Relaxed structures from a DFT study of these cases:
- Rh (Fm-3m)
- pseudomorphic Rh on Hf(0001)

They can include metastable forms and reference structures, such as a clean host or a free molecule. Learned potentials proposed many of the starting structures, and made any amorphous part.

Whole layers (Hf8Rh, net moment 0.9 μB), relaxed in r2SCAN+rVV10 with the first 2 atoms held:
9
Lattice="3.1861 0 0 1.5931 2.7592 0 0 0 39.6" pbc="T T F"
Hf 0 0 2
Hf 3.186 1.839 4.513
Hf 4.778 2.759 7.08
Hf 3.184 1.838 9.571
Hf 4.776 2.757 12.104
Hf 3.181 1.837 14.605
Hf 4.773 2.756 17.11
Hf 3.18 1.836 19.716
Rh 4.773 2.756 21.475

Whole layers (Hf8Rh, net moment 0.9 μB), relaxed in r2SCAN+rVV10 with the first 2 atoms held:
9
Lattice="3.1861 0 0 1.5931 2.7592 0 0 0 39.6" pbc="T T F"
Hf 0 0 2
Hf 3.186 1.839 4.513
Hf 0 0 7.078
Hf 3.186 1.839 9.57
Hf 0 0 12.104
Hf 3.186 1.839 14.602
Hf 0 0 17.12
Hf 3.186 1.839 19.721
Rh 1.593 0.92 21.477

Whole layers (Hf8Rh), relaxed in PBEsol with the first 2 atoms held:
9
Lattice="3.1596 0 0 1.5798 2.7363 0 0 0 39.2705" pbc="T T F"
Hf 0 0 1.983
Hf 3.16 1.824 4.475
Hf 0 0 7.015
Hf 3.16 1.824 9.5
Hf 0 0 12.014
Hf 3.16 1.824 14.494
Hf 0 0 17.004
Hf 3.16 1.824 19.577
Rh 1.58 0.912 21.345

Whole layers (Hf8Rh), relaxed in rev-vdW-DF2 with the first 2 atoms held:
9
Lattice="3.1784 0 0 1.5892 2.7526 0 0 0 39.5042" pbc="T T F"
Hf 0 0 1.995
Hf 3.178 1.835 4.502
Hf 0 0 7.056
Hf 3.178 1.835 9.556
Hf 0 0 12.086
Hf 3.178 1.835 14.58
Hf 0 0 17.108
Hf 3.178 1.835 19.692
Rh 1.589 0.918 21.475

Whole layers (Hf8Rh, net moment 0.5 μB), relaxed in RPBE with the first 2 atoms held:
9
Lattice="3.2338 0 0 1.6169 2.8005 0 0 0 40.1928" pbc="T T F"
Hf 0 0 2.03
Hf 3.234 1.867 4.58
Hf 3.234 0.001 7.185
Hf 3.234 1.869 9.72
Hf 3.234 0.001 12.298
Hf 3.234 1.865 14.839
Hf 1.617 2.797 17.4
Hf 3.234 1.863 20.044
Rh 1.617 0.929 21.833

Whole layers (Hf8Rh2, net moment 2.9 μB), relaxed in r2SCAN+rVV10 with the first 2 atoms held:
10
Lattice="3.1861 0 0 1.5931 2.7592 0 0 0 39.6" pbc="T T F"
Hf 0 0 2
Hf 3.186 1.839 4.513
Hf 0 0 7.075
Hf 3.187 1.84 9.572
Hf 0.002 0.001 12.095
Hf 3.188 1.841 14.6
Hf 0.003 0.001 17.119
Hf 3.189 1.841 19.673
Rh 1.596 0.921 21.572
Rh 3.189 1.841 23.456

Whole layers (Hf8Rh2, net moment 2.9 μB), relaxed in r2SCAN+rVV10 with the first 2 atoms held:
10
Lattice="3.1861 0 0 1.5931 2.7592 0 0 0 39.6" pbc="T T F"
Hf 0 0 2
Hf 3.186 1.839 4.513
Hf 0 0 7.076
Hf 3.186 1.839 9.572
Hf 0 0 12.096
Hf 3.186 1.839 14.599
Hf 0 0 17.119
Hf 3.186 1.839 19.68
Rh 1.593 0.92 21.551
Rh 0 0 23.495

Whole layers (Hf8Rh2, net moment 1.7 μB), relaxed in PBEsol with the first 2 atoms held:
10
Lattice="3.1596 0 0 1.5798 2.7363 0 0 0 39.2705" pbc="T T F"
Hf 0 0 1.983
Hf 3.16 1.824 4.475
Hf 0 0 7.015
Hf 3.159 1.824 9.504
Hf 0 0 12.007
Hf 3.16 1.824 14.501
Hf 0 0 17.002
Hf 3.16 1.825 19.519
Rh 1.58 0.912 21.416
Rh 3.16 1.824 23.301

Whole layers (Hf8Rh2, net moment 1.6 μB), relaxed in rev-vdW-DF2 with the first 2 atoms held:
10
Lattice="3.1784 0 0 1.5892 2.7526 0 0 0 39.5042" pbc="T T F"
Hf 0 0 1.995
Hf 3.178 1.835 4.502
Hf 0.001 0 7.057
Hf 3.18 1.836 9.561
Hf 0.002 0.001 12.08
Hf 3.181 1.836 14.587
Hf 0.003 0.002 17.106
Hf 3.182 1.837 19.633
Rh 1.593 0.919 21.541
Rh 3.182 1.837 23.458

Whole layers (Hf8Rh2, net moment 2.3 μB), relaxed in RPBE with the first 2 atoms held:
10
Lattice="3.2338 0 0 1.6169 2.8005 0 0 0 40.1928" pbc="T T F"
Hf 0 0 2.03
Hf 3.234 1.867 4.58
Hf 0 0 7.182
Hf 3.234 1.867 9.722
Hf 0 0 12.289
Hf 3.234 1.867 14.837
Hf 0 0 17.397
Hf 3.233 1.867 19.988
Rh 1.616 0.933 21.907
Rh 3.233 1.867 23.84

Whole layers (Hf8Rh3, net moment 4.1 μB), relaxed in r2SCAN+rVV10 with the first 2 atoms held:
11
Lattice="3.1861 0 0 1.5931 2.7592 0 0 0 39.6" pbc="T T F"
Hf 0 0 2
Hf 3.186 1.839 4.513
Hf 3.184 0.003 7.077
Hf 3.182 1.844 9.571
Hf 3.18 0.007 12.1
Hf 3.179 1.849 14.602
Hf 3.176 0.011 17.12
Hf 3.174 1.854 19.682
Rh 1.579 0.936 21.508
Rh 3.171 1.858 23.538
Rh 3.17 0.019 25.348

Whole layers (Hf8Rh3, net moment 3.7 μB), relaxed in r2SCAN+rVV10 with the first 2 atoms held:
11
Lattice="3.1861 0 0 1.5931 2.7592 0 0 0 39.6" pbc="T T F"
Hf 0 0 2
Hf 3.186 1.839 4.513
Hf 4.778 2.758 7.076
Hf 3.183 1.838 9.571
Hf 4.775 2.757 12.098
Hf 3.18 1.837 14.602
Hf 4.772 2.756 17.119
Hf 3.177 1.835 19.677
Rh 1.583 0.914 21.525
Rh 3.175 1.834 23.466
Rh 1.581 0.914 25.257

Whole layers (Hf8Rh3, net moment 1.6 μB), relaxed in PBEsol with the first 2 atoms held:
11
Lattice="3.1596 0 0 1.5798 2.7363 0 0 0 39.2705" pbc="T T F"
Hf 0 0 1.983
Hf 3.16 1.824 4.475
Hf 0 0 7.014
Hf 3.16 1.824 9.502
Hf 0 0 12.006
Hf 3.159 1.824 14.498
Hf 1.58 2.736 17.001
Hf 3.159 1.823 19.533
Rh 1.579 0.911 21.406
Rh 3.159 1.823 23.325
Rh 1.579 0.911 25.073

Whole layers (Hf8Rh3, net moment 1.6 μB), relaxed in rev-vdW-DF2 with the first 2 atoms held:
11
Lattice="3.1784 0 0 1.5892 2.7526 0 0 0 39.5042" pbc="T T F"
Hf 0 0 1.995
Hf 3.178 1.835 4.502
Hf 4.767 2.752 7.056
Hf 3.177 1.834 9.559
Hf 4.765 2.751 12.08
Hf 3.175 1.833 14.585
Hf 4.764 2.75 17.106
Hf 3.174 1.832 19.651
Rh 1.585 0.915 21.534
Rh 3.174 1.832 23.482
Rh 1.584 0.914 25.251

Whole layers (Hf8Rh3, net moment 2.3 μB), relaxed in RPBE with the first 2 atoms held:
11
Lattice="3.2338 0 0 1.6169 2.8005 0 0 0 40.1928" pbc="T T F"
Hf 0 0 2.03
Hf 3.234 1.867 4.58
Hf 0 0 7.183
Hf 3.234 1.867 9.722
Hf 0 0 12.291
Hf 3.235 1.867 14.841
Hf 0.001 0.001 17.399
Hf 3.236 1.868 20.001
Rh 1.618 0.934 21.893
Rh 3.235 1.868 23.861
Rh 1.618 0.934 25.64

Whole layers (Hf8Rh, net moment 0.9 μB), relaxed in r2SCAN+rVV10 with the first 2 atoms held:
9
Lattice="3.1861 0 0 1.5931 2.7592 0 0 0 39.6" pbc="T T F"
Hf 0 0 2
Hf 3.186 1.839 4.513
Hf 0 0 7.073
Hf 3.186 1.84 9.575
Hf 0.001 0 12.082
Hf 3.186 1.84 14.619
Hf 0 0 17.113
Rh 3.186 1.839 19.201
Hf 0 0 21.015

Whole layers (Hf8Rh, net moment 1.2 μB), relaxed in r2SCAN+rVV10 with the first 2 atoms held:
9
Lattice="3.1861 0 0 1.5931 2.7592 0 0 0 39.6" pbc="T T F"
Hf 0 0 2
Hf 3.186 1.839 4.513
Hf 0 0 7.072
Hf 3.186 1.839 9.577
Hf 0 0 12.076
Hf 3.186 1.839 14.63
Hf 0 0 17.095
Rh 3.186 1.839 19.187
Hf 1.593 0.92 21.11

Whole layers (Hf8Rh), relaxed in PBEsol with the first 2 atoms held:
9
Lattice="3.1596 0 0 1.5798 2.7363 0 0 0 39.2705" pbc="T T F"
Hf 0 0 1.983
Hf 3.16 1.824 4.475
Hf 0 0 7.013
Hf 3.16 1.824 9.506
Hf 0 0 11.999
Hf 3.16 1.824 14.515
Hf 0 0 17.003
Rh 3.16 1.824 19.105
Hf 0 0 20.925

Whole layers (Hf8Rh), relaxed in rev-vdW-DF2 with the first 2 atoms held:
9
Lattice="3.1784 0 0 1.5892 2.7526 0 0 0 39.5042" pbc="T T F"
Hf 0 0 1.995
Hf 3.178 1.835 4.502
Hf 0 0 7.056
Hf 3.178 1.835 9.564
Hf 0 0 12.071
Hf 3.178 1.835 14.605
Hf 0 0 17.103
Rh 3.179 1.835 19.22
Hf 0 0 21.056

Whole layers (Hf8Rh, net moment 0.5 μB), relaxed in RPBE with the first 2 atoms held:
9
Lattice="3.2338 0 0 1.6169 2.8005 0 0 0 40.1928" pbc="T T F"
Hf 0 0 2.03
Hf 3.234 1.867 4.58
Hf 0 0 7.179
Hf 3.234 1.867 9.726
Hf 0 0 12.276
Hf 3.234 1.867 14.858
Hf 0.001 0.001 17.391
Rh 3.234 1.867 19.531
Hf 0 0 21.369
